Relaxed structures: InP/In0.875Ga0.125P on In0.875Ga0.125P(110)

Each layer is strained to the substrate's lattice, and an alloy is one quasirandom cell.

Bulk InP, strained in its (110) plane (InP), relaxed in r2SCAN+rVV10:
{"group": "Imm2", "cell": {"a": 4.122, "b": 4.19, "c": 5.829}, "sites": [["In", "2a", 0, 0, 0.0015], ["P", "2b", 0, 0.5, 0.2485]]}

A superlattice of the two layers (4 Ga, 60 In and 64 P atoms), relaxed in r2SCAN:
128
Lattice="8.2435 0 0 0 11.658 0 0 0 33.2473" pbc="T T T"
P 6.18 10.111 0.937
P 2.064 4.405 1.013
P 6.175 4.363 1.042
In 4.14 5.871 1.044
In 8.22 5.873 1.004
In 4.14 11.629 1
P 2.059 10.194 1.082
In 8.22 11.628 1.053
P 4.125 1.441 3.086
P 8.238 1.443 3.126
In 2.059 2.927 3.096
In 6.182 2.923 3.134
P 8.241 7.264 3.133
In 6.183 8.742 3.094
P 4.121 7.276 3.154
In 2.057 8.739 3.156
In -0.001 0.01 5.224
In 4.121 0.011 5.199
P 2.061 4.345 5.212
P 6.181 4.353 5.232
In 0.001 5.823 5.224
In 4.12 5.824 5.233
P 2.06 10.195 5.234
P 6.183 10.191 5.191
P -0.001 1.443 7.32
P 4.123 1.438 7.308
In 2.062 2.913 7.313
In 6.181 2.913 7.323
P 0 7.273 7.313
P 4.122 7.274 7.318
In 2.061 8.747 7.321
In 6.182 8.75 7.295
In 0 0 9.409
In 4.123 0.001 9.41
P 2.062 4.356 9.408
P 6.183 4.357 9.413
In 0 5.832 9.41
In 4.123 5.832 9.41
P 2.062 10.187 9.413
P 6.183 10.183 9.401
P 0.001 1.441 11.501
P 4.123 1.435 11.513
In 2.063 2.913 11.504
In 6.182 2.913 11.504
P 0.001 7.273 11.505
P 4.123 7.274 11.5
In 2.062 8.747 11.504
In 6.183 8.748 11.503
In 0.001 -0.001 13.594
In 4.124 0.001 13.62
P 2.064 4.356 13.599
P 6.183 4.357 13.594
In 0.002 5.829 13.598
In 4.124 5.83 13.589
P 2.062 10.185 13.598
P 6.185 10.181 13.608
P 0.001 1.45 15.678
P 4.125 1.447 15.72
In 2.063 2.921 15.699
In 6.185 2.922 15.689
P 0.003 7.255 15.704
P 4.124 7.266 15.684
In 2.061 8.736 15.686
In 6.187 8.738 15.707
In 0.002 0.009 17.766
In 4.125 0.008 17.824
P 2.069 4.333 17.814
P 6.181 4.342 17.795
In 0.005 5.823 17.812
In 4.123 5.82 17.772
P 2.063 10.199 17.758
P 6.185 10.196 17.797
P 4.124 7.292 19.837
P 0 1.433 19.867
In 2.087 2.882 19.916
In 6.165 2.878 19.877
P 0.003 7.331 19.867
In 2.083 8.786 19.861
In 6.165 8.785 19.914
P 4.132 1.345 20.008
P 2.062 4.421 21.947
P 6.184 4.381 21.917
In 4.143 5.874 21.935
In 8.224 5.879 21.943
P 2.162 10.285 21.92
In 8.225 11.627 21.943
Ga 4.136 11.627 21.971
P 6.082 10.205 22.051
P 4.12 1.376 23.898
P 0.002 1.462 23.984
In 2.081 2.902 23.974
In 6.162 2.893 23.964
P 4.223 7.383 23.986
P 8.138 7.413 23.977
In 2.076 8.774 23.966
Ga 6.161 8.781 23.987
P 6.172 4.347 26.048
P 2.069 4.379 26.043
In 4.138 5.858 26.028
In 8.223 5.865 26.027
P 6.179 10.122 25.958
P 2.058 10.205 26.05
In 4.139 11.637 26.037
In 8.221 11.636 26.032
P 8.235 1.433 28.115
In 2.082 2.892 28.131
In 6.163 2.887 28.131
P 4.121 7.291 28.114
P 8.242 7.322 28.119
In 2.078 8.778 28.135
In 6.164 8.778 28.131
P 4.134 1.346 28.21
P 2.059 4.408 30.183
P 6.182 4.377 30.178
In 4.139 5.866 30.203
In 8.224 5.872 30.193
P 2.159 10.293 30.179
Ga 4.134 11.634 30.181
In 8.224 11.636 30.197
P 6.081 10.212 30.264
P 4.118 1.369 32.113
In 2.081 2.895 32.213
In 6.16 2.885 32.222
P 4.222 7.39 32.243
P 8.137 7.428 32.211
In 2.077 8.785 32.226
Ga 6.158 8.788 32.203
P 0 1.455 32.251
